Crystal record: EuIn2Si2 (P4mm)

This crystal was derived from CaIn2Si2 (P4mm; itself a randomly generated crystal) by replacing Ca by Eu.

Method
Structure relaxed by PBEsol in the program VASP. Also run on that structure: all-electron PBE (FLEUR). Relaxed separately: the machine-learned potential PET-OMat-S.

Computing times, on virtual CPUs of a shared server
Method | k-points | One run
PBEsol (VASP) | 8×8×5 | 6.1 min on 2 CPUs
PET-OMat-S | n/a | under 1 s on 1 CPU
One run is the wall time to compute the 5-atom cell from scratch, at fixed geometry with those k-points, plus any analysis of its bands, orbitals and charges, which differs between methods.

The density of states is a broadened average over interpolated bands, and can be 20% or more from the value at the Fermi level itself. The orbitals' densities at the program's own Fermi level add up to more than the PBEsol density of states. Two such values in three are over 10% too low, and some by half. PBEsol: Without U the 4f levels lie too near the Fermi level. PBE: The open 4f shell is treated as ordinary bands, which puts it at or too near the Fermi level, so gaps aren't realistic. Bulk EuIn2Si2 was computed with parallel spins. At its relaxed geometry under PBEsol, one antiparallel start ends within 15 meV per magnetic atom, so the true order is left open.

Structure
data_EuIn2Si2
_symmetry_space_group_name_H-M 'P4mm'
_symmetry_Int_Tables_number 99
_cell_length_a 4.378
_cell_length_b 4.378
_cell_length_c 7.121
_cell_angle_alpha 90
_cell_angle_beta 90
_cell_angle_gamma 90
loop_
_atom_site_label
_atom_site_fract_x
_atom_site_fract_y
_atom_site_fract_z
Si1 0.5 0.5 0.8445
Si2 0 0 0.3268
Eu1 0.5 0.5 0.4206
In1 0 0.5 0.0619

Stability
At 0 K, PET-OMat-S finds almost no stiffness against one strain.

Properties
Property | PBEsol | PET-OMat-S | PBE
Formation energy (eV/atom) | −0.013 | 0.009 | n/a
Spin moment per atom (μB) | 1.37 | n/a | 1.37
Volume per atom (Å³) | 27.29 | 29.19 | n/a
Density of states at E_F (states/eV per atom) | 0.47 | n/a | 0.38

It has no band gap in PBEsol, and the states at the Fermi level are mainly Eu f. With 11×11×7 k-points in place of 8×8×5, PBEsol gives a density of states at E_F of 0.51 states/eV per atom.